Relaxed structures from a DFT study of Nb at the Σ5 (210)[001] symmetric tilt grain boundary in bcc Mo

They can include metastable forms and reference structures, such as a clean host or a free molecule. Learned potentials proposed many of the starting structures, and made any amorphous part.

A periodic cell (Mo145Nb), relaxed in r2SCAN with the first 21 atoms held:
146
Lattice="12.6031 0 0 0 7.0453 0 0 0 26.1918" pbc="T T T"
Mo 9.452 1.679 0
Mo 4.401 1.765 0.131
Mo 6.965 1.769 0.29
Mo 2.405 4.184 1.033
Mo 5.536 4.225 1.046
Mo 8.645 4.182 1.039
Mo 11.814 4.15 1.012
Mo 0.781 6.439 1.406
Mo 10.29 6.401 1.434
Mo 7.126 6.347 1.508
Mo 3.927 6.376 1.476
Mo 11.779 6.347 24.684
Mo 2.375 6.376 24.716
Mo 5.52 6.439 24.786
Mo 8.614 6.401 24.758
Mo 0.765 4.225 25.146
Mo 3.897 4.184 25.158
Mo 7.091 4.15 25.18
Mo 10.26 4.182 25.152
Mo 11.94 1.769 25.902
Mo 1.901 1.765 26.061
Mo 11.818 1.42 2.273
Mo 2.425 1.41 2.37
Mo 8.66 1.393 2.449
Mo 5.527 1.388 2.482
Mo 0.811 3.529 3.03
Mo 10.241 3.526 3.04
Mo 3.972 3.537 3.072
Mo 7.091 3.528 3.087
Mo 2.375 5.667 3.701
Mo 5.523 5.657 3.742
Mo 8.678 5.655 3.716
Mo 11.833 5.668 3.66
Mo 0.799 0.696 4.407
Mo 10.262 0.69 4.419
Mo 3.942 0.699 4.451
Mo 7.098 0.697 4.464
Mo 2.371 2.834 5.145
Mo 11.826 2.831 5.106
Mo 5.517 2.838 5.196
Mo 8.672 2.834 5.161
Mo 0.799 4.935 5.815
Mo 10.25 4.937 5.817
Mo 3.942 4.944 5.851
Mo 7.093 4.944 5.856
Mo 2.368 0.001 6.541
Mo 8.669 0.002 6.545
Mo 11.828 0.001 6.506
Mo 5.511 0.002 6.581
Mo 0.795 2.106 7.243
Mo 10.246 2.105 7.236
Mo 3.938 2.116 7.273
Mo 7.088 2.112 7.279
Mo 2.367 4.22 7.944
Mo 8.668 4.217 7.931
Mo 11.822 4.211 7.895
Mo 5.513 4.222 7.982
Mo 0.793 6.351 8.639
Mo 10.241 6.354 8.631
Mo 3.938 6.358 8.689
Mo 7.081 6.359 8.674
Mo 11.811 1.391 9.349
Mo 2.353 1.388 9.374
Mo 5.516 1.389 9.417
Mo 8.666 1.393 9.376
Mo 0.761 3.515 10.018
Mo 10.246 3.522 10.007
Mo 3.926 3.518 10.064
Mo 7.104 3.523 10.054
Mo 8.684 5.654 10.647
Mo 11.807 5.658 10.61
Mo 2.296 5.627 10.723
Mo 5.552 5.613 10.806
Mo 0.8 0.676 11.616
Mo 10.218 0.702 11.598
Nb 3.95 0.6 11.731
Mo 7.059 0.652 11.664
Mo 11.795 2.828 12.052
Mo 2.31 2.873 12.064
Mo 5.537 2.912 12.094
Mo 8.695 2.862 12.062
Mo 10.36 5.279 12.811
Mo 0.308 5.303 12.971
Mo 7.869 5.36 13.096
Mo 2.795 5.255 13.247
Mo 5.378 5.277 13.384
Mo 3.958 2.825 14.146
Mo 0.817 2.87 14.131
Mo 7.071 2.866 14.145
Mo 10.233 2.901 14.115
Mo 8.71 0.644 14.535
Mo 11.795 0.611 14.505
Mo 2.332 0.681 14.575
Mo 5.551 0.705 14.613
Mo 10.232 5.625 15.379
Mo 0.838 5.644 15.47
Mo 3.952 5.667 15.579
Mo 7.082 5.652 15.553
Mo 11.825 3.523 16.129
Mo 2.387 3.518 16.165
Mo 5.507 3.522 16.192
Mo 8.654 3.518 16.152
Mo 0.788 1.388 16.79
Mo 3.942 1.395 16.839
Mo 7.094 1.39 16.831
Mo 10.242 1.379 16.768
Mo 2.36 6.355 17.539
Mo 8.674 6.353 17.531
Mo 11.813 6.354 17.503
Mo 5.52 6.353 17.566
Mo 0.788 4.216 18.23
Mo 10.24 4.217 18.217
Mo 3.943 4.214 18.287
Mo 7.094 4.214 18.281
Mo 2.361 2.107 18.936
Mo 8.661 2.11 18.934
Mo 11.808 2.112 18.909
Mo 5.516 2.106 18.963
Mo 0.78 0.002 19.622
Mo 10.231 0 19.616
Mo 3.939 0.001 19.67
Mo 7.091 0.002 19.678
Mo 11.807 4.943 20.331
Mo 2.359 4.942 20.356
Mo 5.515 4.936 20.384
Mo 8.661 4.938 20.361
Mo 0.776 2.835 21.005
Mo 10.229 2.835 21.013
Mo 3.932 2.832 21.063
Mo 7.083 2.831 21.078
Mo 11.802 0.696 21.726
Mo 2.361 0.695 21.752
Mo 5.51 0.694 21.791
Mo 8.648 0.694 21.764
Mo 0.778 5.655 22.453
Mo 3.933 5.662 22.501
Mo 7.08 5.669 22.526
Mo 10.228 5.657 22.464
Mo 2.332 3.533 23.128
Mo 8.669 3.53 23.145
Mo 11.816 3.529 23.102
Mo 5.497 3.525 23.165
Mo 0.771 1.386 23.711
Mo 10.244 1.395 23.738
Mo 3.876 1.406 23.826
Mo 7.089 1.422 23.915

A periodic cell (Mo145Nb), relaxed in r2SCAN with the first 21 atoms held:
146
Lattice="12.6031 0 0 0 7.0453 0 0 0 26.1918" pbc="T T T"
Mo 9.452 1.679 0
Mo 4.401 1.765 0.131
Mo 6.965 1.769 0.29
Mo 2.405 4.184 1.033
Mo 5.536 4.225 1.046
Mo 8.645 4.182 1.039
Mo 11.814 4.15 1.012
Mo 0.781 6.439 1.406
Mo 10.29 6.401 1.434
Mo 7.126 6.347 1.508
Mo 3.927 6.376 1.476
Mo 11.779 6.347 24.684
Mo 2.375 6.376 24.716
Mo 5.52 6.439 24.786
Mo 8.614 6.401 24.758
Mo 0.765 4.225 25.146
Mo 3.897 4.184 25.158
Mo 7.091 4.15 25.18
Mo 10.26 4.182 25.152
Mo 11.94 1.769 25.902
Mo 1.901 1.765 26.061
Mo 11.822 1.419 2.275
Mo 2.432 1.408 2.367
Mo 5.534 1.386 2.481
Mo 8.665 1.393 2.451
Mo 0.817 3.526 3.027
Mo 10.245 3.525 3.041
Mo 3.979 3.535 3.07
Mo 7.098 3.527 3.089
Mo 2.385 5.665 3.696
Mo 5.535 5.656 3.742
Mo 8.686 5.654 3.721
Mo 11.839 5.665 3.659
Mo 0.806 0.694 4.402
Mo 3.953 0.697 4.447
Mo 10.269 0.689 4.422
Mo 7.109 0.696 4.469
Mo 2.383 2.833 5.134
Mo 11.835 2.828 5.107
Mo 5.532 2.837 5.194
Mo 8.684 2.83 5.17
Mo 0.81 4.934 5.809
Mo 3.96 4.943 5.846
Mo 10.261 4.933 5.822
Mo 7.11 4.941 5.861
Mo 2.385 0.001 6.532
Mo 11.836 7.042 6.502
Mo 5.534 0.001 6.585
Mo 8.687 7.041 6.555
Mo 0.805 2.104 7.233
Mo 10.26 2.101 7.244
Mo 3.956 2.112 7.268
Mo 7.111 2.11 7.286
Mo 2.385 4.215 7.921
Mo 11.837 4.21 7.89
Mo 5.537 4.216 7.985
Mo 8.689 4.212 7.95
Mo 0.811 6.351 8.624
Mo 10.257 6.35 8.65
Mo 3.966 6.357 8.671
Mo 7.104 6.354 8.686
Mo 11.844 1.394 9.335
Mo 2.389 1.391 9.369
Mo 5.529 1.378 9.433
Mo 8.672 1.387 9.383
Mo 0.792 3.522 10.004
Mo 3.941 3.521 10.049
Mo 10.276 3.494 10.03
Mo 7.113 3.522 10.065
Mo 2.364 5.649 10.648
Mo 11.844 5.642 10.599
Mo 8.714 5.618 10.702
Mo 5.521 5.624 10.826
Mo 0.84 0.705 11.587
Mo 3.991 0.644 11.668
Mo 7.071 0.618 11.686
Nb 10.234 0.639 11.694
Mo 11.86 2.827 12.057
Mo 2.348 2.883 12.056
Mo 5.51 2.902 12.085
Mo 8.691 2.878 12.077
Mo 0.612 5.315 12.819
Mo 10.634 5.193 12.951
Mo 3.095 5.377 13.116
Mo 8.146 5.32 13.198
Mo 5.595 5.282 13.391
Mo 7.059 2.835 14.147
Mo 0.802 2.912 14.112
Mo 3.955 2.869 14.137
Mo 10.2 2.854 14.14
Mo 11.819 0.613 14.521
Mo 2.312 0.661 14.536
Mo 5.477 0.704 14.602
Mo 8.658 0.679 14.59
Mo 0.79 5.635 15.387
Mo 10.165 5.643 15.455
Mo 3.936 5.66 15.556
Mo 7.064 5.661 15.58
Mo 2.359 3.525 16.145
Mo 11.79 3.528 16.129
Mo 5.5 3.522 16.191
Mo 8.621 3.516 16.171
Mo 0.762 1.387 16.764
Mo 3.916 1.397 16.825
Mo 7.068 1.394 16.844
Mo 10.218 1.386 16.804
Mo 2.333 6.36 17.524
Mo 8.649 6.353 17.548
Mo 11.796 6.356 17.504
Mo 5.493 6.354 17.567
Mo 0.767 4.22 18.212
Mo 10.22 4.219 18.233
Mo 3.919 4.219 18.274
Mo 7.071 4.213 18.296
Mo 2.342 2.115 18.923
Mo 8.643 2.107 18.946
Mo 11.793 2.114 18.911
Mo 5.493 2.107 18.963
Mo 0.766 0.005 19.608
Mo 10.217 0.001 19.632
Mo 3.916 0.005 19.663
Mo 7.069 0.002 19.686
Mo 2.343 4.946 20.349
Mo 11.795 4.945 20.331
Mo 5.495 4.938 20.384
Mo 8.646 4.938 20.369
Mo 0.765 2.837 20.998
Mo 10.218 2.835 21.021
Mo 3.916 2.835 21.056
Mo 7.067 2.832 21.085
Mo 2.348 0.699 21.746
Mo 11.795 0.697 21.726
Mo 5.495 0.695 21.791
Mo 8.635 0.693 21.77
Mo 0.769 5.657 22.449
Mo 3.92 5.664 22.496
Mo 7.068 5.669 22.531
Mo 10.219 5.658 22.47
Mo 2.326 3.536 23.124
Mo 8.662 3.529 23.149
Mo 11.811 3.53 23.102
Mo 5.488 3.526 23.166
Mo 0.765 1.386 23.711
Mo 10.239 1.397 23.74
Mo 3.868 1.408 23.822
Mo 7.08 1.422 23.918

A periodic cell (Mo145Nb), relaxed in r2SCAN with the first 21 atoms held:
146
Lattice="12.6031 0 0 0 7.0453 0 0 0 26.1918" pbc="T T T"
Mo 9.452 1.679 0
Mo 4.401 1.765 0.131
Mo 6.965 1.769 0.29
Mo 2.405 4.184 1.033
Mo 5.536 4.225 1.046
Mo 8.645 4.182 1.039
Mo 11.814 4.15 1.012
Mo 0.781 6.439 1.406
Mo 10.29 6.401 1.434
Mo 7.126 6.347 1.508
Mo 3.927 6.376 1.476
Mo 11.779 6.347 24.684
Mo 2.375 6.376 24.716
Mo 5.52 6.439 24.786
Mo 8.614 6.401 24.758
Mo 0.765 4.225 25.146
Mo 3.897 4.184 25.158
Mo 7.091 4.15 25.18
Mo 10.26 4.182 25.152
Mo 11.94 1.769 25.902
Mo 1.901 1.765 26.061
Mo 11.821 1.42 2.275
Mo 2.431 1.409 2.368
Mo 5.534 1.387 2.481
Mo 8.664 1.393 2.45
Mo 0.815 3.527 3.027
Mo 10.244 3.527 3.041
Mo 3.979 3.535 3.07
Mo 7.097 3.529 3.089
Mo 2.383 5.665 3.696
Mo 5.533 5.658 3.741
Mo 8.685 5.656 3.721
Mo 11.838 5.667 3.66
Mo 0.805 0.694 4.402
Mo 10.268 0.692 4.423
Mo 3.951 0.698 4.45
Mo 7.108 0.697 4.466
Mo 2.381 2.832 5.136
Mo 11.834 2.83 5.108
Mo 5.531 2.839 5.194
Mo 8.682 2.833 5.167
Mo 0.808 4.936 5.811
Mo 3.957 4.943 5.846
Mo 10.259 4.935 5.822
Mo 7.108 4.945 5.86
Mo 2.382 0 6.529
Mo 11.835 7.044 6.503
Mo 5.53 0.004 6.584
Mo 8.685 0.001 6.558
Mo 0.805 2.104 7.229
Mo 10.26 2.105 7.25
Mo 3.951 2.112 7.272
Mo 7.106 2.116 7.28
Mo 2.38 4.215 7.921
Mo 8.685 4.217 7.95
Mo 11.836 4.212 7.893
Mo 5.532 4.22 7.983
Mo 0.804 6.353 8.633
Mo 10.251 6.354 8.642
Mo 3.967 6.358 8.669
Mo 7.105 6.359 8.686
Mo 11.82 1.396 9.339
Mo 2.39 1.393 9.362
Mo 5.537 1.383 9.429
Mo 8.674 1.39 9.391
Mo 0.789 3.5 10.014
Mo 10.271 3.519 10.023
Mo 3.942 3.521 10.051
Mo 7.112 3.528 10.061
Mo 2.372 5.631 10.636
Mo 11.823 5.643 10.601
Mo 8.724 5.645 10.711
Mo 5.527 5.629 10.82
Mo 10.212 0.687 11.62
Mo 7.077 0.622 11.688
Nb 0.816 0.662 11.67
Mo 3.995 0.654 11.665
Mo 11.807 2.841 12.062
Mo 2.363 2.884 12.07
Mo 5.518 2.907 12.085
Mo 8.698 2.885 12.064
Mo 0.651 5.205 12.831
Mo 10.681 5.33 12.953
Mo 3.136 5.405 13.097
Mo 8.187 5.315 13.216
Mo 5.625 5.29 13.384
Mo 7.069 2.84 14.144
Mo 0.789 2.886 14.114
Mo 3.965 2.878 14.14
Mo 10.194 2.889 14.134
Mo 11.814 0.626 14.525
Mo 2.328 0.667 14.556
Mo 5.488 0.709 14.599
Mo 8.681 0.681 14.565
Mo 0.791 5.637 15.384
Mo 10.175 5.647 15.467
Mo 3.941 5.661 15.554
Mo 7.071 5.668 15.579
Mo 2.363 3.529 16.146
Mo 11.79 3.531 16.131
Mo 5.508 3.527 16.189
Mo 8.626 3.521 16.169
Mo 0.766 1.389 16.773
Mo 3.92 1.399 16.826
Mo 7.071 1.398 16.841
Mo 10.222 1.392 16.797
Mo 2.338 6.363 17.527
Mo 8.653 6.357 17.545
Mo 11.799 6.36 17.505
Mo 5.497 6.358 17.566
Mo 0.771 4.223 18.21
Mo 10.223 4.222 18.237
Mo 3.922 4.221 18.272
Mo 7.073 4.216 18.296
Mo 2.345 2.118 18.925
Mo 8.645 2.11 18.944
Mo 11.795 2.117 18.912
Mo 5.496 2.11 18.961
Mo 0.77 0.006 19.61
Mo 10.22 0.005 19.631
Mo 3.92 0.007 19.662
Mo 7.072 0.005 19.685
Mo 2.346 4.948 20.349
Mo 11.797 4.947 20.331
Mo 5.497 4.94 20.383
Mo 8.648 4.941 20.368
Mo 0.767 2.84 20.998
Mo 10.219 2.837 21.021
Mo 3.918 2.837 21.056
Mo 7.069 2.834 21.084
Mo 2.35 0.7 21.746
Mo 11.796 0.699 21.726
Mo 5.497 0.697 21.791
Mo 8.636 0.695 21.77
Mo 0.771 5.658 22.45
Mo 3.922 5.666 22.496
Mo 7.069 5.67 22.531
Mo 10.22 5.66 22.47
Mo 2.327 3.537 23.123
Mo 8.663 3.531 23.149
Mo 11.811 3.531 23.102
Mo 5.49 3.527 23.165
Mo 0.766 1.387 23.711
Mo 10.24 1.397 23.74
Mo 3.869 1.409 23.822
Mo 7.081 1.422 23.917

A periodic cell (Mo145Nb), relaxed in r2SCAN with the first 21 atoms held:
146
Lattice="12.6031 0 0 0 7.0453 0 0 0 26.1918" pbc="T T T"
Mo 9.452 1.679 0
Mo 4.401 1.765 0.131
Mo 6.965 1.769 0.29
Mo 2.405 4.184 1.033
Mo 5.536 4.225 1.046
Mo 8.645 4.182 1.039
Mo 11.814 4.15 1.012
Mo 0.781 6.439 1.406
Mo 10.29 6.401 1.434
Mo 7.126 6.347 1.508
Mo 3.927 6.376 1.476
Mo 11.779 6.347 24.684
Mo 2.375 6.376 24.716
Mo 5.52 6.439 24.786
Mo 8.614 6.401 24.758
Mo 0.765 4.225 25.146
Mo 3.897 4.184 25.158
Mo 7.091 4.15 25.18
Mo 10.26 4.182 25.152
Mo 11.94 1.769 25.902
Mo 1.901 1.765 26.061
Mo 11.821 1.42 2.274
Mo 2.431 1.408 2.367
Mo 5.534 1.387 2.482
Mo 8.665 1.393 2.452
Mo 0.815 3.527 3.027
Mo 10.244 3.526 3.042
Mo 3.979 3.535 3.069
Mo 7.098 3.529 3.089
Mo 2.383 5.665 3.696
Mo 5.534 5.656 3.742
Mo 8.686 5.655 3.723
Mo 11.838 5.668 3.661
Mo 0.804 0.694 4.4
Mo 3.952 0.697 4.449
Mo 10.267 0.691 4.425
Mo 7.108 0.696 4.467
Mo 2.381 2.833 5.133
Mo 11.833 2.831 5.107
Mo 5.532 2.837 5.196
Mo 8.682 2.832 5.172
Mo 0.808 4.937 5.809
Mo 3.959 4.942 5.845
Mo 10.258 4.934 5.823
Mo 7.109 4.943 5.862
Mo 2.383 0.003 6.53
Mo 11.832 0.001 6.506
Mo 5.533 0.001 6.581
Mo 8.685 7.044 6.558
Mo 0.805 2.106 7.228
Mo 3.957 2.111 7.271
Mo 7.107 2.114 7.28
Mo 10.256 2.104 7.251
Mo 2.383 4.215 7.919
Mo 11.835 4.213 7.896
Mo 5.535 4.22 7.982
Mo 8.684 4.219 7.955
Mo 0.805 6.354 8.625
Mo 10.254 6.35 8.646
Mo 3.964 6.356 8.668
Mo 7.107 6.357 8.694
Mo 11.835 1.391 9.348
Mo 2.375 1.391 9.367
Mo 5.524 1.386 9.416
Mo 8.689 1.39 9.384
Mo 0.791 3.521 10.002
Mo 3.934 3.521 10.048
Mo 10.278 3.515 10.025
Mo 7.112 3.518 10.071
Mo 2.359 5.652 10.638
Mo 11.839 5.66 10.614
Mo 8.748 5.627 10.729
Mo 5.491 5.61 10.808
Mo 0.824 0.705 11.591
Mo 10.239 0.67 11.621
Nb 7.085 0.598 11.737
Mo 3.977 0.652 11.658
Mo 11.842 2.823 12.051
Mo 2.338 2.87 12.057
Mo 5.494 2.909 12.092
Mo 8.723 2.868 12.071
Mo 0.677 5.284 12.803
Mo 10.728 5.283 12.981
Mo 3.165 5.378 13.091
Mo 8.234 5.249 13.251
Mo 5.651 5.274 13.384
Mo 7.062 2.821 14.149
Mo 0.785 2.907 14.11
Mo 3.948 2.872 14.139
Mo 10.202 2.86 14.139
Mo 2.304 0.645 14.528
Mo 11.823 0.61 14.506
Mo 5.462 0.705 14.611
Mo 8.68 0.677 14.585
Mo 0.774 5.627 15.373
Mo 10.171 5.64 15.475
Mo 3.931 5.655 15.55
Mo 7.063 5.666 15.582
Mo 2.353 3.523 16.142
Mo 11.784 3.522 16.13
Mo 5.501 3.522 16.19
Mo 8.62 3.514 16.173
Mo 0.76 1.381 16.76
Mo 3.913 1.395 16.823
Mo 7.064 1.393 16.846
Mo 10.214 1.383 16.8
Mo 2.331 6.358 17.522
Mo 8.645 6.351 17.55
Mo 11.794 6.354 17.503
Mo 5.49 6.353 17.566
Mo 0.765 4.218 18.209
Mo 10.216 4.215 18.238
Mo 3.916 4.217 18.271
Mo 7.066 4.211 18.297
Mo 2.339 2.114 18.923
Mo 8.639 2.105 18.948
Mo 11.79 2.111 18.911
Mo 5.489 2.106 18.962
Mo 0.765 0.002 19.606
Mo 10.215 0 19.633
Mo 3.913 0.003 19.66
Mo 7.066 0 19.686
Mo 2.341 4.944 20.347
Mo 11.794 4.943 20.331
Mo 5.492 4.936 20.384
Mo 8.644 4.936 20.37
Mo 0.764 2.836 20.997
Mo 10.216 2.833 21.022
Mo 3.913 2.833 21.055
Mo 7.064 2.831 21.086
Mo 2.346 0.698 21.745
Mo 11.793 0.696 21.726
Mo 5.493 0.694 21.791
Mo 8.633 0.692 21.771
Mo 0.768 5.656 22.448
Mo 3.918 5.664 22.494
Mo 7.066 5.668 22.531
Mo 10.218 5.657 22.47
Mo 2.324 3.535 23.123
Mo 11.809 3.528 23.102
Mo 5.487 3.526 23.166
Mo 8.661 3.528 23.15
Mo 0.765 1.386 23.71
Mo 10.238 1.396 23.74
Mo 3.867 1.407 23.822
Mo 7.078 1.421 23.918

A periodic cell (Mo145Nb), relaxed in r2SCAN with the first 21 atoms held:
146
Lattice="12.6031 0 0 0 7.0453 0 0 0 26.1918" pbc="T T T"
Mo 9.452 1.679 0
Mo 4.401 1.765 0.131
Mo 6.965 1.769 0.29
Mo 2.405 4.184 1.033
Mo 5.536 4.225 1.046
Mo 8.645 4.182 1.039
Mo 11.814 4.15 1.012
Mo 0.781 6.439 1.406
Mo 10.29 6.401 1.434
Mo 7.126 6.347 1.508
Mo 3.927 6.376 1.476
Mo 11.779 6.347 24.684
Mo 2.375 6.376 24.716
Mo 5.52 6.439 24.786
Mo 8.614 6.401 24.758
Mo 0.765 4.225 25.146
Mo 3.897 4.184 25.158
Mo 7.091 4.15 25.18
Mo 10.26 4.182 25.152
Mo 11.94 1.769 25.902
Mo 1.901 1.765 26.061
Mo 11.822 1.421 2.275
Mo 2.433 1.409 2.368
Mo 5.536 1.388 2.483
Mo 8.666 1.394 2.451
Mo 0.817 3.526 3.026
Mo 10.246 3.527 3.041
Mo 3.981 3.536 3.068
Mo 7.099 3.53 3.09
Mo 2.386 5.665 3.695
Mo 5.537 5.657 3.742
Mo 8.688 5.657 3.724
Mo 11.841 5.668 3.659
Mo 0.807 0.695 4.398
Mo 3.955 0.698 4.447
Mo 10.271 0.692 4.422
Mo 7.111 0.697 4.467
Mo 2.385 2.833 5.133
Mo 11.837 2.833 5.106
Mo 5.536 2.839 5.196
Mo 8.685 2.834 5.171
Mo 0.811 4.937 5.808
Mo 3.964 4.943 5.844
Mo 10.263 4.936 5.821
Mo 7.113 4.944 5.862
Mo 2.389 0.003 6.527
Mo 11.837 0.001 6.502
Mo 5.539 0.004 6.583
Mo 8.69 0.002 6.562
Mo 0.81 2.105 7.226
Mo 10.263 2.108 7.245
Mo 3.96 2.111 7.267
Mo 7.111 2.114 7.284
Mo 2.39 4.213 7.915
Mo 11.841 4.214 7.894
Mo 5.541 4.219 7.983
Mo 8.691 4.218 7.958
Mo 0.81 6.352 8.623
Mo 10.256 6.354 8.64
Mo 3.971 6.357 8.668
Mo 7.114 6.355 8.692
Mo 11.836 1.397 9.337
Mo 2.386 1.392 9.364
Mo 5.54 1.382 9.428
Mo 8.688 1.391 9.396
Mo 0.802 3.519 9.998
Mo 3.945 3.518 10.047
Mo 10.283 3.522 10.025
Mo 7.116 3.525 10.067
Mo 2.381 5.653 10.624
Mo 11.852 5.668 10.604
Mo 8.743 5.647 10.736
Mo 5.526 5.629 10.814
Mo 0.81 0.699 11.584
Mo 10.214 0.687 11.588
Mo 7.079 0.605 11.691
Mo 3.988 0.652 11.657
Mo 11.854 2.798 12.041
Mo 2.35 2.856 12.053
Mo 5.509 2.895 12.081
Mo 8.705 2.874 12.065
Mo 0.761 5.27 12.782
Nb 10.771 5.259 13.001
Mo 3.22 5.374 13.074
Mo 8.221 5.267 13.246
Mo 5.681 5.279 13.382
Mo 7.062 2.813 14.146
Mo 10.176 2.82 14.14
Mo 0.772 2.916 14.102
Mo 3.952 2.873 14.134
Mo 2.31 0.639 14.526
Mo 11.832 0.631 14.535
Mo 5.465 0.697 14.598
Mo 8.666 0.657 14.58
Mo 0.745 5.635 15.356
Mo 10.146 5.643 15.514
Mo 3.932 5.654 15.545
Mo 7.059 5.658 15.59
Mo 2.344 3.526 16.134
Mo 11.769 3.527 16.127
Mo 5.497 3.518 16.187
Mo 8.612 3.506 16.174
Mo 0.751 1.385 16.753
Mo 3.904 1.394 16.82
Mo 7.056 1.389 16.848
Mo 10.207 1.384 16.814
Mo 2.326 6.359 17.521
Mo 11.791 6.355 17.512
Mo 8.638 6.348 17.557
Mo 5.483 6.352 17.567
Mo 0.759 4.22 18.202
Mo 10.211 4.213 18.247
Mo 3.909 4.216 18.267
Mo 7.058 4.208 18.301
Mo 2.335 2.117 18.919
Mo 11.786 2.113 18.913
Mo 5.483 2.105 18.96
Mo 8.634 2.103 18.951
Mo 0.762 0.003 19.604
Mo 10.211 7.044 19.64
Mo 3.907 0.004 19.658
Mo 7.058 7.044 19.689
Mo 2.337 4.944 20.346
Mo 11.791 4.943 20.332
Mo 5.487 4.935 20.383
Mo 8.639 4.935 20.373
Mo 0.761 2.837 20.995
Mo 10.212 2.833 21.026
Mo 3.908 2.833 21.053
Mo 7.059 2.83 21.088
Mo 2.344 0.698 21.743
Mo 11.791 0.696 21.727
Mo 5.489 0.694 21.79
Mo 8.63 0.691 21.773
Mo 0.766 5.656 22.448
Mo 3.915 5.663 22.494
Mo 7.063 5.667 22.533
Mo 10.216 5.656 22.472
Mo 2.323 3.535 23.122
Mo 11.809 3.528 23.103
Mo 5.485 3.526 23.165
Mo 8.66 3.527 23.152
Mo 0.764 1.385 23.711
Mo 10.238 1.396 23.741
Mo 3.865 1.407 23.822
Mo 7.076 1.421 23.919

A periodic cell (Mo145Nb), relaxed in r2SCAN with the first 21 atoms held:
146
Lattice="12.6031 0 0 0 7.0453 0 0 0 26.1918" pbc="T T T"
Mo 9.452 1.679 0
Mo 4.401 1.765 0.131
Mo 6.965 1.769 0.29
Mo 2.405 4.184 1.033
Mo 5.536 4.225 1.046
Mo 8.645 4.182 1.039
Mo 11.814 4.15 1.012
Mo 0.781 6.439 1.406
Mo 10.29 6.401 1.434
Mo 7.126 6.347 1.508
Mo 3.927 6.376 1.476
Mo 11.779 6.347 24.684
Mo 2.375 6.376 24.716
Mo 5.52 6.439 24.786
Mo 8.614 6.401 24.758
Mo 0.765 4.225 25.146
Mo 3.897 4.184 25.158
Mo 7.091 4.15 25.18
Mo 10.26 4.182 25.152
Mo 11.94 1.769 25.902
Mo 1.901 1.765 26.061
Mo 11.813 1.42 2.28
Mo 2.424 1.408 2.367
Mo 5.53 1.387 2.481
Mo 8.661 1.393 2.453
Mo 0.808 3.526 3.026
Mo 10.239 3.527 3.045
Mo 3.973 3.534 3.063
Mo 7.094 3.527 3.087
Mo 2.372 5.663 3.692
Mo 5.527 5.655 3.74
Mo 8.68 5.656 3.728
Mo 11.826 5.667 3.67
Mo 0.792 0.694 4.4
Mo 3.941 0.694 4.438
Mo 10.258 0.692 4.429
Mo 7.103 0.694 4.465
Mo 2.366 2.832 5.129
Mo 11.819 2.831 5.117
Mo 5.523 2.835 5.187
Mo 8.674 2.833 5.179
Mo 0.79 4.935 5.81
Mo 3.946 4.94 5.836
Mo 10.248 4.935 5.827
Mo 7.101 4.94 5.857
Mo 2.362 0.001 6.523
Mo 11.811 0.001 6.52
Mo 5.525 0.002 6.572
Mo 8.676 -0.001 6.574
Mo 0.784 2.104 7.231
Mo 3.939 2.105 7.254
Mo 7.096 2.112 7.274
Mo 10.243 2.112 7.254
Mo 2.362 4.211 7.903
Mo 11.817 4.216 7.914
Mo 5.515 4.216 7.959
Mo 8.668 4.218 7.982
Mo 0.786 6.35 8.628
Mo 3.938 6.352 8.651
Mo 7.086 6.357 8.679
Mo 10.241 6.357 8.654
Mo 2.357 1.394 9.357
Mo 5.513 1.391 9.397
Mo 8.663 1.377 9.424
Mo 11.81 1.395 9.362
Mo 0.796 3.518 10.006
Mo 3.909 3.513 10.027
Mo 10.257 3.506 10.037
Mo 7.067 3.504 10.054
Mo 2.356 5.658 10.61
Mo 5.46 5.646 10.714
Mo 11.833 5.658 10.653
Nb 8.66 5.63 10.857
Mo 0.772 0.696 11.592
Mo 3.95 0.675 11.626
Mo 7.078 0.656 11.693
Mo 10.233 0.674 11.663
Mo 2.35 2.829 12.055
Mo 5.471 2.866 12.067
Mo 8.673 2.876 12.088
Mo 11.85 2.854 12.057
Mo 0.956 5.288 12.827
Mo 3.534 5.299 12.948
Mo 11.077 5.311 13.115
Mo 6.026 5.293 13.205
Mo 8.579 5.234 13.46
Mo 7.102 2.818 14.15
Mo 10.216 2.834 14.147
Mo 0.776 2.895 14.114
Mo 3.966 2.88 14.133
Mo 2.351 0.605 14.509
Mo 11.855 0.645 14.53
Mo 5.482 0.669 14.568
Mo 8.676 0.696 14.608
Mo 0.774 5.628 15.385
Mo 3.992 5.638 15.464
Mo 7.086 5.66 15.586
Mo 10.232 5.655 15.557
Mo 2.369 3.521 16.132
Mo 11.801 3.517 16.143
Mo 5.531 3.509 16.172
Mo 8.653 3.516 16.194
Mo 0.79 1.38 16.764
Mo 3.936 1.384 16.801
Mo 7.085 1.391 16.845
Mo 10.238 1.39 16.823
Mo 2.363 6.352 17.507
Mo 11.826 6.355 17.519
Mo 5.504 6.35 17.552
Mo 8.661 6.351 17.564
Mo 0.79 4.216 18.211
Mo 3.937 4.214 18.246
Mo 7.083 4.21 18.298
Mo 10.238 4.213 18.264
Mo 2.36 2.112 18.916
Mo 11.812 2.108 18.921
Mo 5.504 2.104 18.951
Mo 8.655 2.103 18.959
Mo 0.79 0.002 19.609
Mo 3.932 0.001 19.645
Mo 10.234 -0.001 19.649
Mo 7.074 0 19.687
Mo 2.36 4.942 20.343
Mo 11.813 4.942 20.338
Mo 5.504 4.934 20.378
Mo 8.655 4.936 20.375
Mo 0.781 2.836 20.997
Mo 3.926 2.833 21.046
Mo 10.229 2.832 21.034
Mo 7.073 2.83 21.086
Mo 2.359 0.698 21.741
Mo 11.806 0.694 21.731
Mo 5.502 0.694 21.787
Mo 8.641 0.69 21.775
Mo 0.78 5.656 22.45
Mo 3.928 5.665 22.488
Mo 7.073 5.667 22.531
Mo 10.227 5.655 22.476
Mo 2.333 3.537 23.121
Mo 11.818 3.526 23.106
Mo 5.492 3.526 23.163
Mo 8.666 3.526 23.153
Mo 0.773 1.386 23.711
Mo 10.245 1.395 23.743
Mo 3.873 1.407 23.82
Mo 7.081 1.421 23.918
